Relaxed structures: Cs2RuCl6

Films of Cs2RuCl6 with (110) faces were cut to different thicknesses. Each has the bulk's composition, and bare surfaces. The in-plane lattice was held at the bulk's, and all atoms relaxed.

The (110) surface of Cs2RuCl6 (Fm-3m), 3.6 Å film, spin-polarized, relaxed in r2SCAN:
9
Lattice="7.27 0 0 0 10.2814 0 0 0 16.2842" pbc="T T F"
Cl 1.987 5.141 6.478
Cl 5.283 5.141 6.478
Cl 3.635 2.779 8.142
Cs 0 2.862 8.142
Ru 3.635 5.141 8.142
Cs 0 7.419 8.142
Cl 3.635 7.502 8.142
Cl 1.987 5.141 9.807
Cl 5.283 5.141 9.807

The (110) surface of Cs2RuCl6 (Fm-3m), 3.6 Å film, spin-polarized, relaxed in PBEsol:
9
Lattice="7.1589 0 0 0 10.1243 0 0 0 16.2842" pbc="T T F"
Cl 1.938 5.062 6.493
Cl 5.221 5.062 6.493
Cl 3.579 2.737 8.142
Cs 0 2.845 8.142
Ru 3.579 5.062 8.142
Cs 0 7.279 8.142
Cl 3.579 7.387 8.142
Cl 1.938 5.062 9.791
Cl 5.221 5.062 9.791

The (110) surface of Cs2RuCl6 (Fm-3m), 7.2 Å film, spin-polarized, relaxed in r2SCAN:
18
Lattice="7.27 0 0 0 10.2814 0 0 0 19.8651" pbc="T T F"
Cl 1.976 5.141 6.53
Cl 5.294 5.141 6.53
Ru 3.635 5.141 8.14
Cs 0 2.691 8.207
Cl 3.635 2.783 8.157
Cl 3.635 7.498 8.157
Cs 0 7.591 8.207
Cl 1.998 5.141 9.856
Cl 5.272 5.141 9.856
Cl 1.637 0 10.009
Cl 5.633 0 10.009
Ru 0 0 11.725
Cl 0 2.357 11.708
Cs 3.635 2.45 11.658
Cs 3.635 7.831 11.658
Cl 0 7.924 11.708
Cl 1.659 0 13.335
Cl 5.611 0 13.335

The (110) surface of Cs2RuCl6 (Fm-3m), 7.2 Å film, spin-polarized, relaxed in PBEsol:
18
Lattice="7.1589 0 0 0 10.1243 0 0 0 19.8651" pbc="T T F"
Cl 1.929 5.062 6.612
Cl 5.23 5.062 6.612
Cs 0 2.668 8.235
Cl 3.579 2.738 8.21
Ru 3.579 5.062 8.215
Cl 3.579 7.387 8.21
Cs 0 7.456 8.235
Cl 1.951 5.062 9.904
Cl 5.208 5.062 9.904
Cl 1.628 0 9.961
Cl 5.531 0 9.961
Cs 3.579 2.394 11.63
Cs 3.579 7.73 11.63
Ru 0 0 11.65
Cl 0 2.325 11.656
Cl 0 7.8 11.656
Cl 1.65 0 13.253
Cl 5.509 0 13.253

The (110) surface of Cs2RuCl6 (Fm-3m), 10.7 Å film, spin-polarized, relaxed in r2SCAN:
27
Lattice="7.27 0 0 0 10.2814 0 0 0 23.446" pbc="T T F"
Cl 1.977 5.141 6.462
Cl 5.293 5.141 6.462
Cl 3.635 2.782 8.114
Ru 3.635 5.141 8.076
Cl 3.635 7.499 8.114
Cs 0 2.703 8.17
Cs 0 7.578 8.17
Cl 1.989 5.141 9.777
Cl 5.281 5.141 9.777
Cl 1.643 0 10.056
Cl 5.627 0 10.056
Ru 0 0 11.723
Cl 0 2.358 11.723
Cs 3.635 2.591 11.723
Cs 3.635 7.69 11.723
Cl 0 7.923 11.723
Cl 1.643 0 13.39
Cl 5.627 0 13.39
Cl 1.989 5.141 13.669
Cl 5.281 5.141 13.669
Cs 0 2.703 15.276
Cl 3.635 2.782 15.332
Cl 3.635 7.499 15.332
Cs 0 7.578 15.276
Ru 3.635 5.141 15.37
Cl 1.977 5.141 16.984
Cl 5.293 5.141 16.984

The (110) surface of Cs2RuCl6 (Fm-3m), 10.7 Å film, spin-polarized, relaxed in PBEsol:
27
Lattice="7.1589 0 0 0 10.1243 0 0 0 23.446" pbc="T T F"
Cl 1.927 5.062 6.559
Cl 5.232 5.062 6.559
Cl 3.579 2.741 8.179
Ru 3.579 5.062 8.161
Cl 3.579 7.384 8.179
Cs 0 2.658 8.254
Cs 0 7.466 8.254
Cl 1.944 5.062 9.836
Cl 5.215 5.062 9.836
Cl 1.635 0 10.066
Cl 5.524 0 10.066
Ru 0 0 11.723
Cl 0 2.328 11.723
Cs 3.579 2.517 11.723
Cs 3.579 7.608 11.723
Cl 0 7.796 11.723
Cl 1.635 0 13.38
Cl 5.524 0 13.38
Cl 1.944 5.062 13.61
Cl 5.215 5.062 13.61
Cs 0 2.658 15.192
Cs 0 7.466 15.192
Cl 3.579 2.741 15.267
Ru 3.579 5.062 15.285
Cl 3.579 7.384 15.267
Cl 1.927 5.062 16.887
Cl 5.232 5.062 16.887

The (110) surface of Cs2RuCl6 (Fm-3m), 14.3 Å film, spin-polarized, relaxed in r2SCAN:
36
Lattice="7.27 0 0 0 10.2814 0 0 0 27.0269" pbc="T T F"
Cl 1.978 5.141 6.437
Cl 5.292 5.141 6.437
Cs 0 2.701 8.133
Cl 3.635 2.783 8.088
Ru 3.635 5.141 8.052
Cl 3.635 7.498 8.088
Cs 0 7.581 8.133
Cl 1.989 5.141 9.756
Cl 5.281 5.141 9.756
Cl 1.651 0 10.01
Cl 5.619 0 10.01
Ru 0 0 11.675
Cl 0 2.357 11.685
Cs 3.635 2.583 11.685
Cs 3.635 7.699 11.685
Cl 0 7.924 11.685
Cl 1.66 0 13.316
Cl 5.61 0 13.316
Cl 1.975 5.141 13.711
Cl 5.295 5.141 13.711
Cs 0 2.558 15.342
Cl 3.635 2.783 15.342
Cl 3.635 7.498 15.342
Cs 0 7.723 15.342
Ru 3.635 5.141 15.352
Cl 1.984 5.141 17.017
Cl 5.286 5.141 17.017
Cl 1.646 0 17.271
Cl 5.624 0 17.271
Cl 0 2.358 18.939
Cs 3.635 2.44 18.894
Cs 3.635 7.841 18.894
Cl 0 7.924 18.939
Ru 0 0 18.975
Cl 1.657 0 20.59
Cl 5.613 0 20.59

The (110) surface of Cs2RuCl6 (Fm-3m), 14.3 Å film, spin-polarized, relaxed in PBEsol:
36
Lattice="7.1589 0 0 0 10.1243 0 0 0 27.0269" pbc="T T F"
Cl 1.931 5.062 6.578
Cl 5.228 5.062 6.578
Cs 0 2.661 8.245
Cl 3.579 2.741 8.2
Ru 3.579 5.062 8.185
Cl 3.579 7.383 8.2
Cs 0 7.464 8.245
Cl 1.943 5.062 9.856
Cl 5.216 5.062 9.856
Cl 1.636 0 10.019
Cl 5.523 0 10.019
Ru 0 0 11.678
Cl 0 2.325 11.697
Cs 3.579 2.528 11.745
Cs 3.579 7.597 11.745
Cl 0 7.799 11.697
Cl 1.643 0 13.318
Cl 5.516 0 13.318
Cl 1.936 5.062 13.709
Cl 5.223 5.062 13.709
Cs 0 2.535 15.281
Cl 3.579 2.737 15.33
Ru 3.579 5.062 15.349
Cl 3.579 7.388 15.33
Cs 0 7.59 15.281
Cl 1.944 5.062 17.008
Cl 5.215 5.062 17.008
Cl 1.636 0 17.171
Cl 5.523 0 17.171
Ru 0 0 18.842
Cl 0 2.321 18.827
Cs 3.579 2.402 18.782
Cs 3.579 7.723 18.782
Cl 0 7.803 18.827
Cl 1.649 0 20.449
Cl 5.51 0 20.449
